Relaxed structures from a DFT study of these cases:
- bis(cyclopentadienyl)ruthenium adsorbed on amorphous Ta2O5 with 4.7 OH per nm²
- the reaction O-H* + RuCp2 → O-Ru(C5H5)* + CpH (RuCp2 = bis(cyclopentadienyl)ruthenium) on amorphous Ta2O5 with 4.7 OH per nm²
- the reaction RuCp2 → Ru(C5H5)* + C5H5* (RuCp2 = bis(cyclopentadienyl)ruthenium) on amorphous Ta2O5 with 4.7 OH per nm²

They can include metastable forms and reference structures, such as a clean host or a free molecule. Learned potentials proposed many of the starting structures, and made any amorphous part.

A slab (C10H22O66RuTa24), relaxed in r2SCAN+rVV10 with the first 49 atoms held:
123
Lattice="11.1278 0 0 -0.443 11.4116 0 0 0 32.5" pbc="T T F"
H 3.724 9.519 6
H 2.882 7.387 6.176
O 2.842 9.295 6.318
O 2.924 6.495 6.567
H 0.595 9.244 6.573
H 1.854 0.684 7.546
O 0.745 9.534 7.479
H 6.773 5.905 7.679
O 9.882 7.999 7.74
O 7.698 6.181 7.752
O 4.599 10.292 7.785
O 2.536 0.328 8.125
O 4.84 5.154 8.054
Ta 2.679 9.712 8.248
Ta 3.183 6.081 8.387
O 7.596 0.341 8.471
O 9.711 10.951 8.577
H 5.228 4.592 8.747
O 1.61 5.16 8.701
O 10.525 2.332 8.774
O 10.202 5.142 8.752
Ta 9.133 6.652 8.841
O 3.209 7.957 8.753
Ta 5.841 0.005 9.033
O 1.934 2.64 8.963
Ta 10.502 9.309 9.037
O 4.866 1.625 9.154
Ta 9.224 1.087 9.33
Ta 0.372 3.85 9.551
O 7.918 2.576 9.663
O 1.227 9.526 9.707
Ta 3.028 1.444 9.814
O 8.508 8.423 9.819
O 3.427 10.754 9.916
O -0.254 7.551 10.128
O 3.652 5.792 10.381
O 8.093 5.994 10.474
O 5.946 4.169 10.618
O 5.814 10.594 10.649
Ta 7.89 4.029 10.814
O 9.86 3.814 10.904
O 9.649 0.663 11.041
O 5.704 8.032 10.97
O 10.435 9.963 11.014
O 1.763 1.004 11.234
O 3.557 2.826 11.165
O 1.224 3.877 11.188
Ta 7.494 7.897 11.373
O 2.809 8.551 11.393
Ta 4.326 4.608 11.549
Ta 0.81 8.421 11.549
Ta 4.374 9.524 11.604
Ta -0.205 11.405 12.213
O 1.223 6.745 12.392
O 7.721 9.401 12.466
O 3.756 11.22 12.494
O -0.053 2.034 12.561
O 8.002 3.504 12.584
Ta 1.942 2.723 12.717
O 10.228 8.099 12.739
O 1.003 9.99 12.714
O 2.913 4.607 12.94
O 5.378 5.487 12.899
Ta 10.027 3.591 12.979
O 9.955 5.431 12.976
O 7.699 6.826 12.999
O 4.848 9.051 13.349
O 3.55 2.302 13.694
O 9.714 11.105 13.697
O 1.614 0.884 13.768
O 0.782 3.93 13.842
Ta 1.766 5.85 14.019
Ta 3.464 0.375 14.07
Ta 9.663 6.999 14.09
O 3.009 7.258 14.197
Ta 8.224 10.133 14.167
O 6.706 11.264 14.227
Ta 6.489 5.958 14.329
O 9.369 3.186 14.757
O 0.156 6.612 14.933
O 8.682 8.472 14.976
O 2.874 10.086 14.999
O 8.338 5.679 15.149
Ta 4.01 8.563 15.123
O 5.653 7.273 15.219
O 6.275 4.328 15.339
O 4.83 0.801 15.423
O 2.49 5.301 15.748
Ta 8.013 3.787 15.91
Ta 6.534 0.326 16.024
H 0.477 3.248 15.967
O 7.335 2.027 16.217
O 5.351 9.754 16.217
O 8.034 10.756 16.154
H 2.329 4.549 16.34
H 4.163 3.06 16.461
H 3.075 6.886 16.723
O 3.416 7.801 16.772
H 8.301 10.205 16.894
C 0.364 3.254 17.04
H 5.52 9.404 17.1
H 0.116 1.085 17.52
C 3.974 3.008 17.523
H 0.469 5.439 17.545
O 8.428 4.237 17.677
H 3.701 0.815 17.892
C 0.165 2.106 17.867
C 0.357 4.418 17.882
O 6.458 0.069 17.956
H 9.297 4.227 18.108
H 4.11 5.151 18.158
C 3.735 1.82 18.282
C 3.953 4.117 18.427
H 6.744 0.788 18.526
Ru 2.002 3.124 18.47
C 0.039 2.55 19.219
C 0.152 3.978 19.233
C 3.572 2.194 19.651
C 3.704 3.615 19.74
H 11.009 1.921 20.082
H 0.095 4.613 20.104
H 3.38 1.521 20.472
H 3.632 4.205 20.64

A slab (C10H22O66RuTa24), relaxed in r2SCAN+rVV10 with the first 49 atoms held:
123
Lattice="11.1278 0 0 -0.443 11.4116 0 0 0 32.5" pbc="T T F"
H 3.724 9.519 6
H 2.882 7.387 6.176
O 2.842 9.295 6.318
O 2.924 6.495 6.567
H 0.595 9.244 6.573
H 1.854 0.684 7.546
O 0.745 9.534 7.479
H 6.773 5.905 7.679
O 9.882 7.999 7.74
O 7.698 6.181 7.752
O 4.599 10.292 7.785
O 2.536 0.328 8.125
O 4.84 5.154 8.054
Ta 2.679 9.712 8.248
Ta 3.183 6.081 8.387
O 7.596 0.341 8.471
O 9.711 10.951 8.577
H 5.228 4.592 8.747
O 1.61 5.16 8.701
O 10.525 2.332 8.774
O 10.202 5.142 8.752
Ta 9.133 6.652 8.841
O 3.209 7.957 8.753
Ta 5.841 0.005 9.033
O 1.934 2.64 8.963
Ta 10.502 9.309 9.037
O 4.866 1.625 9.154
Ta 9.224 1.087 9.33
Ta 0.372 3.85 9.551
O 7.918 2.576 9.663
O 1.227 9.526 9.707
Ta 3.028 1.444 9.814
O 8.508 8.423 9.819
O 3.427 10.754 9.916
O -0.254 7.551 10.128
O 3.652 5.792 10.381
O 8.093 5.994 10.474
O 5.946 4.169 10.618
O 5.814 10.594 10.649
Ta 7.89 4.029 10.814
O 9.86 3.814 10.904
O 9.649 0.663 11.041
O 5.704 8.032 10.97
O 10.435 9.963 11.014
O 1.763 1.004 11.234
O 3.557 2.826 11.165
O 1.224 3.877 11.188
Ta 7.494 7.897 11.373
O 2.809 8.551 11.393
Ta 4.328 4.609 11.55
Ta 0.812 8.423 11.546
Ta 4.376 9.518 11.607
Ta -0.202 11.404 12.213
O 1.214 6.744 12.384
O 7.719 9.411 12.457
O 3.757 11.22 12.501
O -0.047 2.035 12.568
O 8.004 3.503 12.584
Ta 1.946 2.723 12.718
O 10.217 8.104 12.734
O 1.001 9.987 12.718
O 2.916 4.602 12.941
O 5.377 5.489 12.902
Ta 10.029 3.596 12.979
O 9.95 5.436 12.983
O 7.692 6.831 13.002
O 4.831 9.032 13.34
O 3.562 2.3 13.704
O 9.72 11.11 13.699
O 1.627 0.88 13.768
O 0.787 3.933 13.84
Ta 1.766 5.854 14.009
Ta 3.477 0.382 14.076
Ta 9.66 7.01 14.09
O 3.033 7.237 14.164
Ta 8.217 10.147 14.153
O 6.727 11.292 14.237
Ta 6.484 5.962 14.335
O 9.378 3.209 14.76
O 0.159 6.631 14.925
O 8.663 8.481 14.973
O 2.886 10.093 15.032
Ta 3.988 8.557 15.133
O 8.333 5.697 15.151
O 6.281 4.329 15.338
O 5.649 7.266 15.25
O 4.848 0.781 15.445
O 2.476 5.311 15.748
Ta 8.022 3.806 15.919
H 0.441 3.345 15.975
Ta 6.556 0.349 16.054
O 5.424 9.694 16.13
O 7.369 2.039 16.21
O 8.024 10.753 16.167
H 2.295 4.571 16.35
H 4.121 3.074 16.453
H 6.098 9.085 16.455
H 3.013 6.851 16.675
O 3.347 7.771 16.744
H 8.396 10.286 16.919
C 0.33 3.339 17.048
H 0.053 1.167 17.497
C 3.935 3.019 17.516
H 0.462 5.514 17.585
O 8.416 4.28 17.68
H 3.618 0.833 17.867
C 0.116 2.182 17.859
C 0.339 4.49 17.907
O 6.405 0.14 17.959
H 9.262 4.232 18.152
H 4.106 5.155 18.16
C 3.677 1.833 18.268
C 3.936 4.122 18.425
H 5.571 10.798 18.404
Ru 1.967 3.164 18.47
C -0.003 2.607 19.217
C 0.129 4.034 19.251
C 3.527 2.201 19.639
C 3.684 3.617 19.736
H 10.956 1.969 20.07
H 0.082 4.656 20.132
H 3.326 1.528 20.459
H 3.627 4.203 20.64

A slab (C10H22O66RuTa24), relaxed in r2SCAN+rVV10 with the first 49 atoms held:
123
Lattice="11.1278 0 0 -0.443 11.4116 0 0 0 32.5" pbc="T T F"
H 3.724 9.519 6
H 2.882 7.387 6.176
O 2.842 9.295 6.318
O 2.924 6.495 6.567
H 0.595 9.244 6.573
H 1.854 0.684 7.546
O 0.745 9.534 7.479
H 6.773 5.905 7.679
O 9.882 7.999 7.74
O 7.698 6.181 7.752
O 4.599 10.292 7.785
O 2.536 0.328 8.125
O 4.84 5.154 8.054
Ta 2.679 9.712 8.248
Ta 3.183 6.081 8.387
O 7.596 0.341 8.471
O 9.711 10.951 8.577
H 5.228 4.592 8.747
O 1.61 5.16 8.701
O 10.525 2.332 8.774
O 10.202 5.142 8.752
Ta 9.133 6.652 8.841
O 3.209 7.957 8.753
Ta 5.841 0.005 9.033
O 1.934 2.64 8.963
Ta 10.502 9.309 9.037
O 4.866 1.625 9.154
Ta 9.224 1.087 9.33
Ta 0.372 3.85 9.551
O 7.918 2.576 9.663
O 1.227 9.526 9.707
Ta 3.028 1.444 9.814
O 8.508 8.423 9.819
O 3.427 10.754 9.916
O -0.254 7.551 10.128
O 3.652 5.792 10.381
O 8.093 5.994 10.474
O 5.946 4.169 10.618
O 5.814 10.594 10.649
Ta 7.89 4.029 10.814
O 9.86 3.814 10.904
O 9.649 0.663 11.041
O 5.704 8.032 10.97
O 10.435 9.963 11.014
O 1.763 1.004 11.234
O 3.557 2.826 11.165
O 1.224 3.877 11.188
Ta 7.494 7.897 11.373
O 2.809 8.551 11.393
Ta 0.809 8.423 11.545
Ta 4.326 4.611 11.552
Ta 4.376 9.519 11.609
Ta -0.208 11.402 12.217
O 1.227 6.759 12.409
O 7.695 9.411 12.455
O 3.766 11.199 12.519
O -0.045 2.029 12.562
O 8.005 3.501 12.585
Ta 1.949 2.717 12.717
O 10.204 8.084 12.697
O 0.984 9.977 12.728
O 2.915 4.6 12.949
O 5.369 5.514 12.889
Ta 10.03 3.581 12.984
O 9.959 5.42 12.988
O 7.695 6.815 12.993
O 4.844 9.01 13.351
O 3.563 2.283 13.675
O 9.689 11.114 13.688
O 1.619 0.868 13.774
O 0.788 3.92 13.848
Ta 1.738 5.832 14.024
Ta 3.468 0.37 14.09
Ta 9.648 7.01 14.066
O 3.044 7.17 14.245
Ta 8.181 10.164 14.159
O 6.645 11.28 14.234
Ta 6.488 5.955 14.326
O 9.383 3.165 14.757
O 0.141 6.655 14.92
O 8.651 8.485 14.915
O 2.881 10.048 14.977
Ta 4.018 8.532 15.125
O 8.328 5.68 15.161
O 6.277 4.29 15.27
O 5.672 7.26 15.255
O 4.801 0.797 15.477
O 2.358 5.264 15.812
Ta 7.998 3.761 15.884
H -0.241 10.625 15.989
Ta 6.512 0.312 16.058
O 7.995 10.754 16.13
O 5.333 9.744 16.229
O 7.347 2.02 16.28
H 1.987 4.501 16.262
H 3.058 6.904 16.801
O 3.395 7.819 16.792
H 8.448 10.316 16.881
H 7.888 8.148 17.02
H 5.542 9.376 17.096
C -0.075 10.667 17.056
H 10.18 6.76 17.316
H 1.642 9.257 17.346
O 8.554 4.25 17.614
H 9.977 0.748 17.755
C 0.935 9.957 17.767
H 8.732 5.145 17.934
C 8.45 8.058 17.937
O 6.455 0.061 17.986
C 10.78 0.067 17.993
C 9.645 7.284 18.097
H 6.952 0.64 18.569
Ru 10.112 9.364 18.563
C 0.845 10.329 19.141
C 8.131 8.646 19.199
C -0.221 11.267 19.283
H 7.283 9.283 19.401
C 10.052 7.39 19.465
H -0.205 6.926 19.903
H 1.472 9.956 19.937
C 9.118 8.232 20.142
H 11.035 0.327 20.2
H 9.153 8.505 21.185

A slab (C10H22O66RuTa24), relaxed in r2SCAN+rVV10 with the first 49 atoms held:
123
Lattice="11.1278 0 0 -0.443 11.4116 0 0 0 32.5" pbc="T T F"
H 3.724 9.519 6
H 2.882 7.387 6.176
O 2.842 9.295 6.318
O 2.924 6.495 6.567
H 0.595 9.244 6.573
H 1.854 0.684 7.546
O 0.745 9.534 7.479
H 6.773 5.905 7.679
O 9.882 7.999 7.74
O 7.698 6.181 7.752
O 4.599 10.292 7.785
O 2.536 0.328 8.125
O 4.84 5.154 8.054
Ta 2.679 9.712 8.248
Ta 3.183 6.081 8.387
O 7.596 0.341 8.471
O 9.711 10.951 8.577
H 5.228 4.592 8.747
O 1.61 5.16 8.701
O 10.525 2.332 8.774
O 10.202 5.142 8.752
Ta 9.133 6.652 8.841
O 3.209 7.957 8.753
Ta 5.841 0.005 9.033
O 1.934 2.64 8.963
Ta 10.502 9.309 9.037
O 4.866 1.625 9.154
Ta 9.224 1.087 9.33
Ta 0.372 3.85 9.551
O 7.918 2.576 9.663
O 1.227 9.526 9.707
Ta 3.028 1.444 9.814
O 8.508 8.423 9.819
O 3.427 10.754 9.916
O -0.254 7.551 10.128
O 3.652 5.792 10.381
O 8.093 5.994 10.474
O 5.946 4.169 10.618
O 5.814 10.594 10.649
Ta 7.89 4.029 10.814
O 9.86 3.814 10.904
O 9.649 0.663 11.041
O 5.704 8.032 10.97
O 10.435 9.963 11.014
O 1.763 1.004 11.234
O 3.557 2.826 11.165
O 1.224 3.877 11.188
Ta 7.494 7.897 11.373
O 2.809 8.551 11.393
Ta 4.328 4.609 11.549
Ta 0.812 8.422 11.546
Ta 4.376 9.519 11.607
Ta -0.202 11.404 12.213
O 1.214 6.744 12.384
O 7.718 9.411 12.457
O 3.758 11.22 12.502
O -0.047 2.035 12.568
O 8.005 3.503 12.584
Ta 1.946 2.723 12.718
O 10.217 8.104 12.733
O 1.001 9.987 12.718
O 2.916 4.602 12.94
O 5.377 5.49 12.902
Ta 10.029 3.596 12.979
O 9.95 5.435 12.983
O 7.692 6.831 13.002
O 4.831 9.031 13.34
O 3.562 2.301 13.704
O 9.718 11.11 13.698
O 1.627 0.88 13.768
O 0.787 3.932 13.84
Ta 1.766 5.853 14.009
Ta 3.478 0.383 14.077
Ta 9.66 7.01 14.09
O 3.032 7.238 14.166
Ta 8.216 10.148 14.153
O 6.725 11.293 14.238
Ta 6.484 5.962 14.335
O 9.378 3.21 14.76
O 0.159 6.631 14.926
O 8.663 8.482 14.973
O 2.886 10.094 15.032
Ta 3.988 8.557 15.134
O 8.333 5.697 15.151
O 6.281 4.329 15.336
O 5.649 7.266 15.25
O 4.846 0.782 15.447
O 2.476 5.307 15.746
Ta 8.022 3.806 15.919
H 0.44 3.282 15.978
Ta 6.555 0.35 16.055
O 5.423 9.695 16.131
O 7.37 2.038 16.21
O 8.022 10.752 16.168
H 2.297 4.566 16.348
H 4.127 3.078 16.466
H 6.097 9.085 16.456
H 3.014 6.853 16.679
O 3.348 7.772 16.746
H 8.395 10.283 16.918
C 0.329 3.306 17.05
C 3.938 3.025 17.528
H 0.459 5.496 17.525
H 0.049 1.148 17.561
O 8.414 4.28 17.681
H 3.622 0.84 17.88
C 0.113 2.173 17.893
C 0.338 4.481 17.876
O 6.403 0.143 17.96
H 9.26 4.231 18.153
H 4.107 5.162 18.172
C 3.679 1.839 18.281
C 3.936 4.129 18.436
H 5.57 10.8 18.405
Ru 1.966 3.17 18.477
C -0.006 2.637 19.239
C 0.127 4.063 19.232
C 3.525 2.209 19.651
C 3.682 3.625 19.746
H 10.95 2.023 20.109
H 0.078 4.71 20.094
H 3.324 1.536 20.47
H 3.623 4.21 20.65

A slab (C10H22O66RuTa24), relaxed in r2SCAN+rVV10 with the first 49 atoms held:
123
Lattice="11.1278 0 0 -0.443 11.4116 0 0 0 32.5" pbc="T T F"
H 3.724 9.519 6
H 2.882 7.387 6.176
O 2.842 9.295 6.318
O 2.924 6.495 6.567
H 0.595 9.244 6.573
H 1.854 0.684 7.546
O 0.745 9.534 7.479
H 6.773 5.905 7.679
O 9.882 7.999 7.74
O 7.698 6.181 7.752
O 4.599 10.292 7.785
O 2.536 0.328 8.125
O 4.84 5.154 8.054
Ta 2.679 9.712 8.248
Ta 3.183 6.081 8.387
O 7.596 0.341 8.471
O 9.711 10.951 8.577
H 5.228 4.592 8.747
O 1.61 5.16 8.701
O 10.525 2.332 8.774
O 10.202 5.142 8.752
Ta 9.133 6.652 8.841
O 3.209 7.957 8.753
Ta 5.841 0.005 9.033
O 1.934 2.64 8.963
Ta 10.502 9.309 9.037
O 4.866 1.625 9.154
Ta 9.224 1.087 9.33
Ta 0.372 3.85 9.551
O 7.918 2.576 9.663
O 1.227 9.526 9.707
Ta 3.028 1.444 9.814
O 8.508 8.423 9.819
O 3.427 10.754 9.916
O -0.254 7.551 10.128
O 3.652 5.792 10.381
O 8.093 5.994 10.474
O 5.946 4.169 10.618
O 5.814 10.594 10.649
Ta 7.89 4.029 10.814
O 9.86 3.814 10.904
O 9.649 0.663 11.041
O 5.704 8.032 10.97
O 10.435 9.963 11.014
O 1.763 1.004 11.234
O 3.557 2.826 11.165
O 1.224 3.877 11.188
Ta 7.494 7.897 11.373
O 2.809 8.551 11.393
Ta 0.811 8.428 11.547
Ta 4.33 4.612 11.553
Ta 4.378 9.51 11.611
Ta -0.216 11.406 12.219
O 1.229 6.767 12.417
O 7.716 9.408 12.456
O 3.751 11.188 12.518
O -0.042 2.03 12.556
O 8.011 3.518 12.585
Ta 1.955 2.708 12.717
O 10.216 8.107 12.718
O 0.993 9.989 12.728
O 5.378 5.505 12.897
Ta 10.054 3.607 12.959
O 2.929 4.58 12.96
O 9.974 5.445 12.976
O 7.703 6.824 12.994
O 4.825 8.986 13.34
O 3.562 2.252 13.675
O 9.68 11.125 13.692
O 1.6 0.866 13.786
O 0.793 3.921 13.839
Ta 1.761 5.833 14.02
Ta 3.442 0.339 14.085
Ta 9.665 7.019 14.08
O 3.116 7.111 14.214
Ta 8.186 10.149 14.166
O 6.618 11.202 14.229
Ta 6.495 5.968 14.33
O 9.395 3.195 14.727
O 0.161 6.671 14.912
O 8.66 8.487 14.958
O 2.896 10.025 15.009
O 8.347 5.688 15.142
Ta 4.027 8.506 15.144
O 6.282 4.353 15.337
O 5.716 7.294 15.268
O 4.773 0.766 15.476
O 2.288 5.276 15.844
H 10.312 1.365 15.936
Ta 8.034 3.792 15.869
Ta 6.504 0.345 16.034
H 0.452 9.441 15.965
O 7.34 2.039 16.114
O 7.987 10.79 16.144
O 5.387 9.699 16.2
H 1.71 4.724 16.378
H 6.075 9.123 16.556
H 1.689 1.958 16.695
H 2.98 6.837 16.737
O 3.373 7.733 16.749
H 8.641 10.71 16.862
C 10.643 1.491 16.954
C 0.382 9.484 17.042
C 0.849 1.804 17.356
H 9.413 8.823 17.46
O 8.575 4.188 17.623
H 2.442 10.11 17.626
C 10.359 9.186 17.835
C 1.444 9.837 17.925
O 6.406 0.246 17.953
C 9.839 1.378 18.142
H 9.146 3.608 18.148
H 8.779 1.168 18.188
Ru -0.167 11.273 18.174
H 5.698 10.899 18.475
C 0.88 1.869 18.784
C 10.711 9.365 19.21
C 10.689 1.612 19.27
C 0.954 9.76 19.263
H 1.749 2.077 19.388
H 10.059 9.211 20.056
H 1.518 9.971 20.158
H 10.385 1.594 20.306

A slab (C10H22O66RuTa24), relaxed in r2SCAN+rVV10 with the first 49 atoms held:
123
Lattice="11.1278 0 0 -0.443 11.4116 0 0 0 32.5" pbc="T T F"
H 3.724 9.519 6
H 2.882 7.387 6.176
O 2.842 9.295 6.318
O 2.924 6.495 6.567
H 0.595 9.244 6.573
H 1.854 0.684 7.546
O 0.745 9.534 7.479
H 6.773 5.905 7.679
O 9.882 7.999 7.74
O 7.698 6.181 7.752
O 4.599 10.292 7.785
O 2.536 0.328 8.125
O 4.84 5.154 8.054
Ta 2.679 9.712 8.248
Ta 3.183 6.081 8.387
O 7.596 0.341 8.471
O 9.711 10.951 8.577
H 5.228 4.592 8.747
O 1.61 5.16 8.701
O 10.525 2.332 8.774
O 10.202 5.142 8.752
Ta 9.133 6.652 8.841
O 3.209 7.957 8.753
Ta 5.841 0.005 9.033
O 1.934 2.64 8.963
Ta 10.502 9.309 9.037
O 4.866 1.625 9.154
Ta 9.224 1.087 9.33
Ta 0.372 3.85 9.551
O 7.918 2.576 9.663
O 1.227 9.526 9.707
Ta 3.028 1.444 9.814
O 8.508 8.423 9.819
O 3.427 10.754 9.916
O -0.254 7.551 10.128
O 3.652 5.792 10.381
O 8.093 5.994 10.474
O 5.946 4.169 10.618
O 5.814 10.594 10.649
Ta 7.89 4.029 10.814
O 9.86 3.814 10.904
O 9.649 0.663 11.041
O 5.704 8.032 10.97
O 10.435 9.963 11.014
O 1.763 1.004 11.234
O 3.557 2.826 11.165
O 1.224 3.877 11.188
Ta 7.494 7.897 11.373
O 2.809 8.551 11.393
Ta 0.81 8.426 11.547
Ta 4.329 4.61 11.555
Ta 4.376 9.515 11.612
Ta -0.208 11.403 12.218
O 1.218 6.763 12.41
O 7.707 9.411 12.463
O 3.752 11.202 12.522
O -0.039 2.03 12.556
O 8.014 3.515 12.585
Ta 1.957 2.709 12.715
O 10.202 8.105 12.712
O 0.995 9.983 12.725
Ta 10.053 3.605 12.947
O 5.387 5.462 12.919
O 2.921 4.591 12.953
O 9.969 5.442 12.98
O 7.69 6.825 13.001
O 4.828 9.005 13.34
O 3.562 2.278 13.694
O 9.701 11.114 13.694
O 1.617 0.869 13.764
O 0.789 3.925 13.832
Ta 1.758 5.842 14.02
Ta 3.458 0.359 14.094
Ta 9.657 7.022 14.082
O 3.096 7.146 14.192
Ta 8.199 10.154 14.158
O 6.699 11.29 14.245
Ta 6.496 5.943 14.351
O 9.401 3.156 14.724
O 0.156 6.668 14.917
O 8.66 8.488 14.97
O 2.9 10.054 15.018
O 8.364 5.677 15.137
Ta 4.009 8.523 15.141
O 5.686 7.266 15.267
O 6.315 4.345 15.394
O 4.82 0.786 15.465
H 0.36 2.765 15.774
O 2.323 5.293 15.822
Ta 8.09 3.779 15.89
Ta 6.53 0.358 16.06
O 5.417 9.689 16.143
O 7.375 2.036 16.217
O 8.002 10.754 16.174
H 1.834 4.718 16.432
H 2.948 2.581 16.51
H 6.108 9.095 16.458
C 0.727 2.3 16.673
H 2.96 6.845 16.67
O 3.333 7.749 16.742
H 8.407 10.304 16.919
C 2.1 2.181 17.052
H 9.989 1.527 17.648
O 8.787 4.153 17.582
C -0.064 1.648 17.668
H 9.67 3.886 17.923
H 0.382 6.083 17.859
O 6.346 0.164 17.966
C 2.155 1.455 18.28
H 5.5 10.816 18.39
H 2.944 5.518 18.494
Ru 1.045 3.298 18.608
C 0.819 1.128 18.663
C 0.711 5.47 18.686
H 3.054 1.205 18.824
C 2.068 5.18 19.026
H 0.529 0.579 19.546
C -0.127 4.837 19.659
H 9.926 4.91 19.718
C 2.068 4.368 20.199
C 0.712 4.152 20.589
H 2.942 3.977 20.696
H 0.378 3.578 21.439

A slab (C5H16O66RuTa24), relaxed in r2SCAN+rVV10 with the first 49 atoms held:
112
Lattice="11.1278 0 0 -0.443 11.4116 0 0 0 32.5" pbc="T T F"
H 3.724 9.519 6
H 2.882 7.387 6.176
O 2.842 9.295 6.318
O 2.924 6.495 6.567
H 0.595 9.244 6.573
H 1.854 0.684 7.546
O 0.745 9.534 7.479
H 6.773 5.905 7.679
O 9.882 7.999 7.74
O 7.698 6.181 7.752
O 4.599 10.292 7.785
O 2.536 0.328 8.125
O 4.84 5.154 8.054
Ta 2.679 9.712 8.248
Ta 3.183 6.081 8.387
O 7.596 0.341 8.471
O 9.711 10.951 8.577
H 5.228 4.592 8.747
O 1.61 5.16 8.701
O 10.525 2.332 8.774
O 10.202 5.142 8.752
Ta 9.133 6.652 8.841
O 3.209 7.957 8.753
Ta 5.841 0.005 9.033
O 1.934 2.64 8.963
Ta 10.502 9.309 9.037
O 4.866 1.625 9.154
Ta 9.224 1.087 9.33
Ta 0.372 3.85 9.551
O 7.918 2.576 9.663
O 1.227 9.526 9.707
Ta 3.028 1.444 9.814
O 8.508 8.423 9.819
O 3.427 10.754 9.916
O -0.254 7.551 10.128
O 3.652 5.792 10.381
O 8.093 5.994 10.474
O 5.946 4.169 10.618
O 5.814 10.594 10.649
Ta 7.89 4.029 10.814
O 9.86 3.814 10.904
O 9.649 0.663 11.041
O 5.704 8.032 10.97
O 10.435 9.963 11.014
O 1.763 1.004 11.234
O 3.557 2.826 11.165
O 1.224 3.877 11.188
Ta 7.494 7.897 11.373
O 2.809 8.551 11.393
Ta 0.81 8.429 11.545
Ta 4.33 4.615 11.551
Ta 4.38 9.514 11.609
Ta -0.198 11.407 12.218
O 1.212 6.752 12.387
O 7.685 9.43 12.421
O 3.778 11.213 12.506
O -0.031 2.037 12.564
O 8.019 3.512 12.586
Ta 1.964 2.713 12.719
O 10.207 8.106 12.744
O 0.984 9.979 12.733
O 2.925 4.596 12.944
O 5.369 5.527 12.887
Ta 10.057 3.604 12.965
O 9.945 5.449 13.012
O 7.686 6.832 13.005
O 4.83 9.012 13.346
O 3.587 2.3 13.692
O 9.686 11.181 13.683
O 1.655 0.88 13.765
O 0.798 3.932 13.837
Ta 1.755 5.845 14.001
O 7.107 0.07 14.104
Ta 3.519 0.39 14.086
Ta 9.652 7.023 14.103
Ta 8.107 10.312 14.074
O 3.065 7.171 14.186
Ta 6.475 5.968 14.331
O 9.414 3.191 14.743
O 0.169 6.657 14.91
O 8.532 8.521 14.866
O 2.873 10.073 15.001
Ta 3.975 8.545 15.136
O 6.288 4.277 15.239
O 8.321 5.704 15.181
O 5.629 7.239 15.286
O 4.876 0.759 15.456
O 2.375 5.285 15.8
Ta 8.018 3.773 15.852
Ta 6.604 0.31 16.059
O 5.386 9.701 16.125
O 7.883 10.586 16.059
O 7.432 2.021 16.259
H 1.969 4.549 16.265
H 6.073 9.119 16.481
H 2.968 6.877 16.735
O 3.275 7.806 16.748
Ru 8.993 8.981 16.813
H 0.67 8.619 17.147
H 10.26 6.414 17.315
O 8.531 4.27 17.613
C -0.266 8.54 17.684
C 10.047 7.372 17.762
O 6.358 0.193 17.962
H 8.5 3.66 18.355
C 10.213 9.597 18.421
H 5.409 10.928 18.416
C 8.867 7.72 18.49
H 10.578 10.607 18.53
H 8.029 7.063 18.669
C 8.983 9.088 18.926
H 8.244 9.645 19.481
